Relaxed point defects in CaAl2O4 (P21/c)

Each is one defect in a periodic cell, named by the atoms that it adds and removes. Nearby atoms may have rearranged, and its site needn't be the most stable one. Unless it was free, the lattice is the bulk crystal's, which may come from another functional.

One interstitial Ca atom (Al32Ca17O64, charge +2), loosely relaxed in r2SCAN:
113
Lattice="7.9356 -8.6038 -0.1322 -7.9356 -8.6038 0.1322 -7.2129 0 -10.1151" pbc="T T T"
Ca -3.474 -12.32 -9.856
O -5.306 -13.627 -9.787
O -5.507 -8.056 -9.777
O -4.985 -4.95 -9.758
O -3.323 -10.052 -9.624
O -13.503 -8.05 -9.591
O -5.946 -10.895 -9.487
O -11.338 -9.893 -9.436
O -6.062 -2.244 -9.309
Al -1.698 -9.471 -9.13
Al -4.93 -9.541 -9.025
Al -9.719 -9.453 -8.934
Ca -7.352 -15.362 -8.806
Al -12.923 -9.535 -8.806
Ca -7.241 -6.818 -8.774
Al -9.207 -12.396 -8.713
Al -6.068 -12.444 -8.687
Ca -3.603 -6.576 -8.687
Al -8.857 -3.801 -8.685
Al -5.77 -3.843 -8.654
O -7.621 -13.014 -8.272
Ca -11.606 -6.814 -8.334
O -7.36 -4.499 -8.255
O -1.637 -7.998 -8.163
O -1.184 -10.817 -8.11
O -9.601 -7.967 -7.988
O -10.136 -4.818 -7.965
O -9.266 -10.809 -7.924
O -2.282 -4.89 -7.945
O -4.576 -9.139 -7.355
O -5.043 -12.296 -7.264
O -5.694 -15.087 -7.146
O -12.533 -9.062 -7.138
O -5.5 -6.468 -7.126
O -5.102 -3.616 -7.02
O 0.648 -8.793 -6.813
O -7.215 -8.673 -6.81
Ca -3.187 -10.752 -6.526
Al -0.955 -8.129 -6.522
Al 2.202 -8.07 -6.494
Al -1.89 -13.812 -6.363
Ca 0.517 -11.091 -6.371
Al -8.823 -8.086 -6.41
Al -5.605 -8.083 -6.399
Ca -3.239 -2.18 -6.445
Al -1.886 -5.221 -6.26
Al -5.079 -13.721 -6.214
Ca -7.634 -10.962 -6.2
Al -5.028 -5.122 -6.088
O -0.771 -6.509 -5.887
O -3.472 -14.343 -5.845
O -8.696 -6.464 -5.793
O -3.433 -5.588 -5.56
O -1.339 -12.341 -5.539
O -1.809 -9.217 -5.45
O -1.367 -3.712 -5.479
O -9.564 -9.289 -5.368
O 2.45 -7.913 -4.772
O -5.878 -13.424 -4.675
O -5.339 -7.958 -4.677
O -3.753 -11.564 -4.495
O -5.829 -4.827 -4.526
O 1.513 -10.708 -4.311
O -6.423 -10.64 -4.253
O -3.704 -2.812 -4.139
Al -2.156 -12.067 -3.988
Al -5.331 -11.943 -3.859
Ca 0.327 -6.146 -3.855
Al -2.075 -3.47 -3.892
Al -1.564 -9.092 -3.721
Al 1.637 -9.066 -3.736
Ca -7.685 -6.065 -3.736
Al -5.312 -3.357 -3.681
Ca -3.973 -15.002 -3.629
Al -9.327 -9.101 -3.644
Al -6.202 -9.027 -3.599
Ca -3.962 -6.407 -3.514
O 0.038 -8.465 -3.361
O -7.8 -8.351 -3.318
O -2.119 -13.566 -3.049
O -1.644 -10.711 -2.989
O 5.376 -8.141 -2.993
O -1.993 -4.953 -2.958
O -1.426 -2.089 -2.999
O -2.604 -8.068 -2.758
O -4.997 -12.269 -2.162
O 2.403 -9.193 -2.151
O 2.031 -6.348 -2.182
O 2.903 -12.296 -2.047
Ca 4.465 -10.253 -1.968
O -5.533 -9.21 -1.965
O -5.985 -6.418 -2.043
O 0.197 -12.764 -1.887
O 0.344 -4.148 -1.678
Ca -3.581 -10.611 -1.456
Al 1.706 -13.468 -1.427
Al -1.4 -13.362 -1.441
Ca 0.064 -10.42 -1.362
Al -1.237 -4.804 -1.372
Al 1.952 -4.77 -1.369
Al 5.744 -7.659 -1.313
Ca 0.226 -1.831 -1.317
Al 2.497 -7.717 -1.199
Al -2.254 -7.648 -1.079
Al -5.442 -7.735 -0.996
O -1.14 -14.954 -0.763
O 4.138 -7.323 -0.721
O -1.112 -6.394 -0.671
O 6.312 -9.165 -0.557
O -3.846 -7.155 -0.494
O -2.153 -12.232 -0.338
O -1.67 -9.16 -0.34
O -2.05 -3.662 -0.291

One interstitial Al atom (Al33Ca16O64, charge +3), loosely relaxed in r2SCAN:
113
Lattice="7.9356 -8.6038 -0.1322 -7.9356 -8.6038 0.1322 -7.2129 0 -10.1151" pbc="T T T"
O -4.68 -13.322 -9.89
Al -10.9 -5.153 -9.807
O -5.509 -8.006 -9.748
O -5.037 -4.95 -9.739
O -3.385 -10 -9.648
O -13.405 -7.973 -9.506
O -6.061 -10.785 -9.431
O -6.1 -2.195 -9.364
O -11.315 -9.865 -9.289
Al -1.801 -9.473 -9.131
Al -4.943 -9.514 -9.013
Al -9.636 -9.517 -8.895
Ca -7.492 -15.444 -8.77
Al -8.983 -12.466 -8.813
Al -5.816 -12.378 -8.792
Al -12.955 -9.542 -8.774
Ca -7.201 -6.787 -8.769
O -7.364 -13.151 -8.689
Ca -3.579 -6.527 -8.719
Al -9.016 -3.794 -8.713
Al -5.862 -3.807 -8.719
O -7.478 -4.428 -8.32
O -1.702 -8.016 -8.153
O -1.301 -10.85 -8.132
O -10.205 -5.045 -8.099
O -9.09 -10.899 -7.983
O -2.03 -4.971 -8.026
O -9.566 -8.053 -7.924
Ca -11.671 -7.175 -7.87
O -4.592 -9.144 -7.324
O -5.163 -12.298 -7.164
O -5.533 -6.477 -7.158
O -4.719 -0.505 -7.188
O -5.815 -15.152 -7.084
O -5.133 -3.608 -7.116
O 0.52 -8.891 -6.801
O -7.189 -8.7 -6.752
Ca -3.173 -2.232 -6.571
Ca -3.277 -10.789 -6.535
Al -1.067 -8.188 -6.503
Al -1.938 -13.89 -6.37
Ca 0.485 -11.168 -6.427
Al -8.78 -8.139 -6.35
Al -5.595 -8.071 -6.379
Al 2.028 -8.133 -6.418
Al -1.808 -5.247 -6.306
Al -5.172 -13.766 -6.195
Ca -7.474 -10.989 -6.222
Al -5.028 -5.109 -6.187
O -3.537 -14.445 -5.933
O -0.768 -6.58 -5.89
O -8.721 -6.496 -5.769
O -3.414 -5.592 -5.721
O -1.427 -12.372 -5.641
O -1.242 -3.763 -5.514
O -1.961 -9.205 -5.401
O -9.555 -9.335 -5.339
O 2.284 -7.864 -4.712
O -5.897 -13.463 -4.627
O -5.392 -7.904 -4.642
O -5.857 -4.828 -4.647
O -3.766 -11.692 -4.503
O 1.523 -10.682 -4.42
O -3.659 -2.896 -4.435
O -6.374 -10.63 -4.185
Al -2.147 -12.099 -4.012
Al -2.056 -3.477 -3.975
Ca 0.347 -6.25 -3.914
Al -5.263 -3.329 -3.905
Al -5.335 -11.982 -3.829
Al -1.668 -9.104 -3.679
Al 1.564 -9.1 -3.694
Ca -7.635 -6.135 -3.712
Ca -3.993 -15.019 -3.584
Al -9.374 -9.157 -3.605
Ca -3.946 -6.347 -3.637
Al -6.167 -9.016 -3.54
O -0.05 -8.537 -3.296
O -7.81 -8.45 -3.2
O -1.976 -13.6 -3.095
O -1.717 -10.735 -2.983
O 5.346 -8.143 -3.018
O -1.958 -4.975 -3.029
O -1.52 -2.144 -2.949
O -2.701 -8.039 -2.702
O -4.924 -3.667 -2.205
O -5.058 -12.274 -2.121
O 2.341 -9.208 -2.121
O 1.925 -6.337 -2.148
O -5.869 -6.321 -1.983
O -5.454 -9.104 -1.893
O 0.301 -12.738 -1.754
Ca 4.322 -10.443 -1.763
Al 1.904 -13.291 -1.493
O 0.265 -4.036 -1.484
Al -1.308 -13.403 -1.447
Ca -3.597 -10.69 -1.374
Al -1.258 -4.825 -1.435
Ca 0.232 -1.719 -1.375
Ca 0.023 -10.412 -1.319
Al 5.707 -7.695 -1.34
Al 1.87 -4.763 -1.337
Al 2.463 -7.712 -1.189
Al -2.233 -7.638 -1.07
Al -5.4 -7.631 -0.923
O -1.117 -15.023 -0.809
O 4.111 -7.258 -0.781
O -1.11 -6.387 -0.676
O 6.274 -9.194 -0.535
O -2.132 -12.256 -0.403
O -1.732 -9.151 -0.343
O -3.772 -6.852 -0.326
O -2.442 -4.016 -0.293

One interstitial Al atom (Al33Ca16O64, charge +2, atomic moments summing to 0.4 μB), loosely relaxed in r2SCAN:
113
Lattice="7.9356 -8.6038 -0.1322 -7.9356 -8.6038 0.1322 -7.2129 0 -10.1151" pbc="T T T"
O -4.67 -13.365 -9.865
O -5.538 -8.011 -9.74
O -5.08 -4.976 -9.732
O -3.401 -9.978 -9.621
O -13.48 -8.034 -9.518
O -6.061 -10.801 -9.409
O -11.322 -9.954 -9.278
O -6.115 -2.217 -9.343
Al -1.812 -9.468 -9.108
Al -4.964 -9.512 -8.993
Al -9.65 -9.53 -8.905
Ca -7.482 -15.457 -8.77
Al -8.98 -12.469 -8.814
Al -5.798 -12.409 -8.796
Al -12.954 -9.564 -8.77
Ca -7.231 -6.763 -8.752
O -7.365 -13.155 -8.663
Ca -3.595 -6.532 -8.694
Al -9.021 -3.773 -8.7
Al -5.866 -3.82 -8.693
O -10.185 -5.065 -8.178
O -7.482 -4.402 -8.248
O -1.318 -10.83 -8.089
O -1.714 -8.004 -8.136
O -9.072 -10.899 -7.989
Ca -11.671 -7.113 -7.957
O -2.051 -4.961 -8.033
O -9.581 -8.079 -7.918
O -4.611 -9.139 -7.303
O -4.698 -0.49 -7.203
O -5.8 -15.136 -7.097
O -5.183 -12.276 -7.147
O -5.544 -6.474 -7.138
O -5.098 -3.619 -7.113
O 0.537 -8.856 -6.826
O -7.2 -8.707 -6.719
Ca -3.159 -2.219 -6.587
Ca -3.276 -10.778 -6.522
Al -1.051 -8.169 -6.497
Al -1.925 -13.883 -6.438
Ca 0.468 -11.145 -6.449
Al -5.611 -8.063 -6.352
Al 2.057 -8.119 -6.433
Ca -7.425 -11.01 -6.272
Al -8.8 -8.144 -6.346
Al -1.812 -5.234 -6.313
Al -5.161 -13.758 -6.2
Al -5.015 -5.11 -6.168
O -3.521 -14.414 -5.954
O -0.755 -6.555 -5.896
O -8.718 -6.488 -5.795
O -1.43 -12.375 -5.656
O -3.405 -5.615 -5.712
O -1.244 -3.728 -5.561
O -1.935 -9.2 -5.399
O -9.605 -9.306 -5.324
O 2.321 -7.855 -4.728
O -5.874 -13.461 -4.622
O -5.396 -7.89 -4.617
O -5.859 -4.809 -4.645
O -3.751 -11.665 -4.473
O 1.53 -10.634 -4.477
O -3.656 -2.919 -4.451
O -6.37 -10.635 -4.204
Al -2.126 -12.105 -4.02
Al -2.034 -3.457 -4.005
Ca 0.326 -6.204 -3.897
Al -5.279 -3.291 -3.926
Al -5.327 -11.977 -3.819
Al -1.646 -9.101 -3.673
Al 1.577 -9.071 -3.705
Ca -7.614 -6.133 -3.722
Ca -3.993 -15.008 -3.596
Al -9.396 -9.137 -3.596
Ca -3.919 -6.304 -3.561
Al -6.184 -9.023 -3.537
O -0.036 -8.5 -3.32
O -7.824 -8.442 -3.219
O -1.965 -13.6 -3.092
O -1.841 -4.975 -3.119
O -1.668 -10.743 -2.995
O 5.331 -8.128 -2.995
O -1.532 -2.129 -2.955
O -2.697 -8.061 -2.692
O 2.9 -12.15 -2.348
O 1.933 -6.345 -2.151
O -5.049 -12.29 -2.113
O 2.339 -9.199 -2.124
O -5.881 -6.363 -1.976
O -5.488 -9.153 -1.891
O 0.326 -12.785 -1.73
Ca 4.322 -10.48 -1.722
Al 1.957 -13.317 -1.486
Al -1.308 -4.815 -1.45
O 0.257 -4.072 -1.528
Al -1.291 -13.415 -1.443
Ca -3.585 -10.693 -1.386
Ca 0.054 -10.45 -1.314
Al 5.684 -7.694 -1.315
Al 1.858 -4.773 -1.338
Ca 0.197 -1.748 -1.344
Al 2.453 -7.716 -1.177
Al -2.274 -7.655 -1.039
Al -5.424 -7.682 -0.91
O -1.142 -15.027 -0.785
O 4.093 -7.259 -0.743
O -1.157 -6.377 -0.651
O 6.26 -9.186 -0.513
O -2.116 -12.259 -0.408
O -1.72 -9.178 -0.347
O -2.326 -3.838 -0.284
O -3.819 -7.096 -0.191
Al -3.626 -5.187 0.039

O in place of one Ca atom (Al32Ca15O65, charge -2), loosely relaxed in r2SCAN:
112
Lattice="7.9356 -8.6038 -0.1322 -7.9356 -8.6038 0.1322 -7.2129 0 -10.1151" pbc="T T T"
O -5.024 -13.468 -9.766
O -5.071 -4.961 -9.756
O -5.527 -8.047 -9.731
O -13.36 -8.05 -9.628
O -3.401 -10.004 -9.54
O -6.07 -10.829 -9.385
O -11.329 -9.989 -9.422
O -6.077 -2.221 -9.385
Al -1.799 -9.466 -9.051
Al -4.976 -9.555 -8.958
Al -9.746 -9.415 -8.934
Al -12.919 -9.521 -8.833
Ca -7.328 -6.797 -8.788
Al -9.056 -12.344 -8.659
Ca -3.583 -6.533 -8.683
Al -9.13 -3.832 -8.726
Al -5.917 -3.828 -8.721
Al -5.88 -12.435 -8.649
Ca -11.691 -6.52 -8.579
O -7.521 -4.472 -8.412
O -7.483 -12.758 -8.067
O -1.256 -10.844 -8.086
O -1.907 -8.071 -8.014
O -9.649 -7.926 -7.992
O -2.222 -4.831 -7.975
O -2.211 -13.509 -7.924
O -9.264 -10.743 -7.9
O -4.709 -9.214 -7.256
O -4.704 -0.614 -7.251
O -5.601 -6.508 -7.154
O -5.432 -15.09 -7.071
O -5.034 -12.256 -7.087
O -5.221 -3.665 -7.099
O 0.621 -8.789 -6.736
O -7.318 -8.708 -6.746
Ca -3.253 -2.234 -6.569
Ca -3.211 -10.789 -6.543
Al -0.97 -8.118 -6.532
Al 2.199 -8.065 -6.537
Ca 0.459 -11.045 -6.423
Al -8.929 -8.116 -6.381
Al -5.716 -8.099 -6.381
Ca -7.475 -11.087 -6.347
Al -1.868 -5.229 -6.294
Al -1.863 -13.827 -6.232
Al -5.095 -5.148 -6.157
Al -5.004 -13.722 -6.109
O -0.838 -6.537 -5.797
O -8.72 -6.524 -5.684
O -3.473 -5.629 -5.703
O -3.407 -14.145 -5.505
O -1.305 -3.749 -5.493
O -1.275 -12.345 -5.443
O -9.768 -9.256 -5.351
O -1.765 -9.277 -5.443
O 2.456 -7.92 -4.773
O -5.427 -7.949 -4.662
O -5.877 -13.449 -4.589
O -5.888 -4.866 -4.608
O -3.734 -11.471 -4.368
O 1.516 -10.699 -4.378
O -3.728 -2.953 -4.414
O -6.426 -10.695 -4.277
Al -2.115 -3.481 -3.958
Al -2.146 -12.075 -3.932
Al -5.32 -11.956 -3.82
Ca 0.302 -6.168 -3.846
Al -5.319 -3.376 -3.83
Al -1.506 -9.136 -3.731
Al 1.674 -9.086 -3.731
Al -9.491 -9.142 -3.63
Al -6.263 -9.087 -3.629
Ca -3.961 -6.401 -3.57
Ca -7.671 -6.138 -3.593
Ca -4.002 -15.022 -3.499
O -7.885 -8.491 -3.347
O 0.072 -8.482 -3.343
O 5.261 -8.172 -2.969
O -2.02 -4.962 -3.003
O -1.577 -2.128 -2.973
O -2.103 -13.518 -2.913
O -1.584 -10.725 -2.936
O -2.563 -8.074 -2.832
O 2.929 -12.289 -2.267
O -5.009 -12.313 -2.118
O 2.381 -9.239 -2.109
O -5.843 -6.358 -2.057
O 1.961 -6.385 -2.13
O -5.545 -9.227 -2.019
O 0.308 -12.81 -1.753
O 0.289 -4.121 -1.695
O -0.573 -15.57 -1.571
Ca 4.366 -10.64 -1.572
Al 1.923 -13.397 -1.362
Al -1.309 -13.322 -1.356
Ca -3.574 -10.643 -1.443
Al -1.308 -4.777 -1.388
Al 1.874 -4.787 -1.361
Ca 0.106 -10.451 -1.281
Al 5.734 -7.719 -1.299
Ca 0.1 -1.754 -1.283
Al 2.492 -7.761 -1.159
Al -2.216 -7.67 -1.152
Al -5.424 -7.745 -1.048
O -1.097 -6.396 -0.751
O 4.117 -7.257 -0.735
O -3.795 -7.239 -0.589
O 6.188 -9.232 -0.495
O -1.33 -14.835 -0.41
O -2.028 -12.146 -0.285
O -1.66 -9.145 -0.336
O -2.18 -3.687 -0.337

O in place of one Ca atom (Al32Ca15O65, charge -4), loosely relaxed in r2SCAN:
112
Lattice="7.9356 -8.6038 -0.1322 -7.9356 -8.6038 0.1322 -7.2129 0 -10.1151" pbc="T T T"
O -9.254 -14.084 -9.755
O -5.04 -13.493 -9.764
O -5.507 -8.054 -9.758
O -5.019 -4.929 -9.791
O -3.347 -9.959 -9.588
O -13.342 -8.096 -9.644
O -11.3 -10.001 -9.5
O -5.983 -10.848 -9.36
O -6.054 -2.249 -9.385
Al -1.734 -9.467 -9.102
Al -9.7 -9.49 -8.973
Al -4.923 -9.535 -8.975
Ca -3.16 -6.304 -8.986
Al -12.87 -9.563 -8.854
Al -9.031 -12.539 -8.783
Ca -7.282 -6.866 -8.795
Al -9.119 -3.856 -8.702
Al -5.896 -3.859 -8.717
Al -5.86 -12.45 -8.616
Ca -11.654 -6.517 -8.606
O -7.506 -4.501 -8.443
O -1.229 -10.85 -8.098
O -1.836 -8.076 -8.07
O -7.448 -12.755 -7.993
O -9.701 -7.989 -7.991
O -9.229 -10.796 -7.938
O -10.1 -4.935 -7.734
O -2.369 -4.536 -7.726
O -4.688 -9.242 -7.258
O -4.648 -0.692 -7.27
O -5.346 -15.149 -7.074
O -4.918 -12.326 -7.107
O -5.602 -6.504 -7.143
O -5.255 -3.689 -7.073
O -7.296 -8.676 -6.836
O 0.678 -8.809 -6.749
Ca -3.184 -2.389 -6.659
Ca -3.191 -10.781 -6.558
Al -0.917 -8.117 -6.586
Al 2.282 -8.126 -6.542
Ca -7.58 -11.09 -6.37
Ca 0.481 -11.075 -6.412
Al -8.923 -8.169 -6.415
Al -5.69 -8.1 -6.411
Al -1.849 -13.869 -6.168
Al -1.896 -5.22 -6.203
Al -4.957 -13.77 -6.105
Al -5.078 -5.181 -6.135
O -0.826 -6.538 -5.855
O -8.76 -6.611 -5.624
O -3.478 -5.642 -5.57
O -1.746 -9.252 -5.5
O -3.386 -14.18 -5.438
O -1.257 -12.395 -5.368
O -9.614 -9.417 -5.389
O -1.212 -3.848 -5.319
O 2.552 -7.961 -4.793
O -5.459 -7.954 -4.678
O -5.851 -13.45 -4.612
O -5.911 -4.881 -4.6
O -3.738 -11.386 -4.398
O -6.424 -10.696 -4.354
O 1.523 -10.695 -4.405
O -3.733 -2.968 -4.399
Al -2.16 -11.999 -3.89
Al -5.312 -11.939 -3.871
Ca 0.285 -6.076 -3.897
Al -2.155 -3.54 -3.891
Al 1.677 -9.074 -3.766
Al -1.468 -9.046 -3.791
Al -5.343 -3.392 -3.834
Al -9.452 -9.275 -3.656
Al -6.24 -9.121 -3.644
O 0.106 -8.352 -3.506
Ca -4.02 -6.4 -3.495
Ca -7.717 -6.222 -3.481
Ca -3.941 -15.037 -3.405
O -7.871 -8.618 -3.263
O 5.202 -8.397 -3.057
O -1.529 -10.612 -3.013
O -2.506 -7.996 -2.859
O -2.116 -4.997 -2.916
O -1.556 -2.22 -2.924
O -2.461 -13.212 -2.698
O 2.874 -12.316 -2.263
O -5.162 -12.216 -2.144
O -5.47 -9.231 -2.061
O 2.336 -9.245 -2.138
O 1.915 -6.362 -2.143
O -5.909 -6.402 -2.018
O -1.056 -15.179 -1.789
O 0.222 -12.881 -1.739
O 0.228 -4.123 -1.659
Ca 4.328 -10.61 -1.63
Ca -3.488 -10.787 -1.487
Al 5.751 -7.761 -1.461
Al 1.837 -13.417 -1.353
Al 1.83 -4.766 -1.38
Al -1.36 -4.771 -1.337
Ca 0.17 -1.767 -1.329
Al -1.431 -13.493 -1.207
Ca -0.036 -10.61 -1.172
Al 2.452 -7.767 -1.201
Al -2.198 -7.637 -1.161
Al -5.394 -7.782 -1.053
O 4.121 -7.305 -0.95
O -1.103 -6.367 -0.693
O -3.791 -7.188 -0.638
O 6.267 -9.195 -0.542
O -1.793 -11.799 -0.347
O -1.596 -9.042 -0.314
O -2.249 -3.695 -0.292

O in place of one Ca atom (Al32Ca15O65, charge -1, atomic moments summing to 0.9 μB), loosely relaxed in r2SCAN:
112
Lattice="7.9356 -8.6038 -0.1322 -7.9356 -8.6038 0.1322 -7.2129 0 -10.1151" pbc="T T T"
O -5.011 -13.47 -9.767
O -5.066 -4.962 -9.751
O -13.402 -8.055 -9.653
O -5.527 -8.052 -9.737
O -3.4 -10.006 -9.529
O -6.068 -10.824 -9.386
O -11.336 -9.952 -9.434
O -6.076 -2.225 -9.384
Al -1.795 -9.481 -9.028
Al -4.975 -9.549 -8.949
Al -9.743 -9.414 -8.939
Al -12.934 -9.515 -8.836
Ca -7.332 -6.797 -8.792
Al -9.098 -12.353 -8.66
Al -5.866 -12.429 -8.665
Al -9.12 -3.839 -8.722
Al -5.91 -3.829 -8.714
Ca -11.682 -6.527 -8.572
Ca -3.611 -6.545 -8.638
O -7.512 -4.473 -8.398
O -7.494 -12.778 -8.145
O -1.258 -10.858 -8.071
O -1.893 -8.073 -8.011
O -9.649 -7.93 -7.995
O -2.215 -4.862 -7.962
O -9.279 -10.756 -7.905
O -10.146 -4.92 -7.808
O -4.703 -9.193 -7.253
O -4.694 -0.579 -7.265
O -5.47 -15.074 -7.082
O -5.067 -12.237 -7.086
O -5.622 -6.501 -7.148
O -5.207 -3.657 -7.095
O 0.626 -8.795 -6.746
O -7.321 -8.725 -6.74
Ca -3.266 -2.22 -6.554
Ca -3.21 -10.778 -6.54
Al -0.963 -8.12 -6.527
Al 2.191 -8.057 -6.539
Ca 0.455 -11.052 -6.42
Al -8.93 -8.121 -6.387
Al -5.726 -8.092 -6.377
Ca -7.482 -11.093 -6.333
Al -1.87 -5.241 -6.274
Al -1.87 -13.835 -6.248
Al -5.096 -5.143 -6.156
Al -5.028 -13.708 -6.116
O -0.839 -6.546 -5.771
O -8.725 -6.529 -5.689
O -3.48 -5.645 -5.704
O -3.427 -14.162 -5.543
O -1.279 -12.359 -5.453
O -1.309 -3.749 -5.49
O -1.741 -9.291 -5.433
O -9.757 -9.258 -5.342
O 2.454 -7.913 -4.775
O -5.458 -7.926 -4.656
O -5.883 -13.445 -4.588
O -5.893 -4.862 -4.61
O -3.734 -11.486 -4.379
O 1.52 -10.694 -4.375
O -3.728 -2.952 -4.411
O -6.426 -10.69 -4.279
Al -2.116 -3.476 -3.953
Al -2.141 -12.071 -3.946
Al -5.322 -11.955 -3.819
Ca 0.299 -6.165 -3.819
Al -5.318 -3.375 -3.834
Al -1.495 -9.144 -3.721
Al 1.692 -9.084 -3.727
Ca -7.641 -6.135 -3.658
Al -9.474 -9.14 -3.626
Al -6.26 -9.086 -3.622
Ca -3.954 -6.4 -3.568
Ca -4.014 -14.996 -3.516
O -7.877 -8.488 -3.319
O 0.086 -8.504 -3.301
O 5.317 -8.109 -2.965
O -2.025 -4.96 -3.003
O -1.592 -2.118 -2.961
O -2.082 -13.53 -2.94
O -1.581 -10.739 -2.926
O -2.562 -8.083 -2.831
O 2.927 -12.31 -2.273
O -5 -12.311 -2.12
O 2.43 -9.232 -2.114
O 1.985 -6.385 -2.131
O -5.524 -9.23 -2.024
O -5.887 -6.37 -2.046
O 0.31 -12.777 -1.725
O 0.298 -4.134 -1.707
O -0.57 -15.582 -1.526
Ca 4.362 -10.699 -1.543
Ca -3.581 -10.622 -1.454
Al 1.916 -13.399 -1.358
Al -1.323 -13.224 -1.394
Al -1.301 -4.785 -1.392
Al 1.889 -4.787 -1.358
Ca 0.148 -10.38 -1.304
Al 5.694 -7.771 -1.265
Ca 0.109 -1.785 -1.289
Al 2.504 -7.755 -1.153
Al -2.216 -7.671 -1.152
Al -5.418 -7.754 -1.053
O -1.093 -6.401 -0.756
O 4.128 -7.247 -0.698
O -3.8 -7.23 -0.594
O -1.304 -14.828 -0.524
O 6.196 -9.247 -0.475
O -2.104 -12.168 -0.279
O -1.657 -9.147 -0.339
O -2.159 -3.69 -0.334

O in place of one Ca atom (Al32Ca15O65, charge -3, atomic moments summing to 0.9 μB), loosely relaxed in r2SCAN:
112
Lattice="7.9356 -8.6038 -0.1322 -7.9356 -8.6038 0.1322 -7.2129 0 -10.1151" pbc="T T T"
O -9.475 -13.836 -9.9
O -5.038 -13.482 -9.753
O -5.037 -4.937 -9.779
O -5.466 -8.046 -9.749
O -3.352 -10 -9.555
O -13.35 -8.077 -9.625
O -11.321 -9.989 -9.495
O -6.022 -10.83 -9.374
O -6.064 -2.248 -9.39
Al -1.743 -9.457 -9.099
Al -9.739 -9.452 -8.959
Al -4.926 -9.547 -8.964
Ca -3.326 -6.329 -8.89
Al -12.893 -9.555 -8.846
Ca -7.251 -6.845 -8.797
Al -9.092 -12.444 -8.702
Al -5.903 -3.851 -8.709
Al -9.106 -3.842 -8.713
Al -5.886 -12.435 -8.635
Ca -11.662 -6.515 -8.598
O -7.504 -4.509 -8.434
O -7.492 -12.764 -8.054
O -1.214 -10.834 -8.108
O -1.816 -8.028 -8.097
O -9.684 -7.959 -7.998
O -9.253 -10.772 -7.94
O -10.119 -4.911 -7.771
O -2.363 -4.58 -7.711
O -4.678 -9.253 -7.252
O -4.661 -0.683 -7.263
O -5.537 -6.51 -7.161
O -5.388 -15.136 -7.085
O -5.004 -12.295 -7.094
O -5.248 -3.69 -7.07
O 0.664 -8.797 -6.753
O -7.284 -8.656 -6.842
Ca -3.188 -10.817 -6.563
Al -0.929 -8.11 -6.58
Ca -3.21 -2.369 -6.619
Al 2.261 -8.115 -6.546
Ca -7.556 -11.078 -6.357
Ca 0.477 -11.056 -6.414
Al -8.91 -8.145 -6.416
Al -5.67 -8.102 -6.408
Al -1.851 -13.849 -6.208
Al -1.898 -5.224 -6.165
Al -4.991 -13.759 -6.121
Al -5.085 -5.177 -6.118
O -0.827 -6.54 -5.821
O -8.761 -6.582 -5.637
O -3.401 -14.156 -5.502
O -1.749 -9.258 -5.499
O -3.485 -5.63 -5.545
O -1.277 -12.347 -5.448
O -9.616 -9.398 -5.405
O -1.225 -3.814 -5.335
O 2.532 -7.965 -4.794
O -5.435 -7.972 -4.678
O -5.852 -13.468 -4.6
O -5.934 -4.889 -4.593
O -3.723 -11.422 -4.371
O 1.503 -10.706 -4.378
O -3.746 -2.972 -4.398
O -6.419 -10.712 -4.318
Al -5.303 -11.961 -3.857
Al -2.13 -12.029 -3.929
Ca 0.302 -6.11 -3.859
Al -2.16 -3.532 -3.892
Al -1.472 -9.081 -3.787
Al 1.684 -9.085 -3.752
Al -5.352 -3.403 -3.828
Al -9.448 -9.25 -3.676
Al -6.242 -9.118 -3.643
Ca -3.961 -15.03 -3.49
Ca -4.028 -6.415 -3.484
O 0.1 -8.397 -3.443
Ca -7.802 -6.236 -3.44
O -7.868 -8.604 -3.27
O 5.282 -8.25 -3.102
O -1.534 -10.658 -3.002
O -2.213 -13.413 -2.882
O -2.095 -5.002 -2.929
O -1.594 -2.186 -2.932
O -2.539 -8.062 -2.847
O 2.893 -12.336 -2.263
O -5.055 -12.269 -2.138
O 2.381 -9.256 -2.133
O 1.988 -6.384 -2.135
O -5.494 -9.23 -2.044
O -5.931 -6.399 -2.019
O 0.254 -12.833 -1.7
O 0.273 -4.161 -1.716
Ca 4.339 -10.676 -1.578
O -0.915 -15.23 -1.499
Ca -3.551 -10.623 -1.535
Al 5.777 -7.79 -1.453
Al -1.32 -4.799 -1.355
Al 1.878 -4.782 -1.381
Al -1.356 -13.513 -1.301
Al 1.861 -13.422 -1.345
Ca 0.136 -1.8 -1.328
Ca 0.024 -10.56 -1.231
Al 2.519 -7.783 -1.189
Al -2.203 -7.659 -1.163
Al -5.422 -7.77 -1.043
O 4.181 -7.332 -0.858
O -1.081 -6.406 -0.719
O 6.245 -9.249 -0.556
O -3.798 -7.2 -0.646
O -1.888 -11.857 -0.361
O -1.644 -9.113 -0.34
O -2.188 -3.702 -0.316
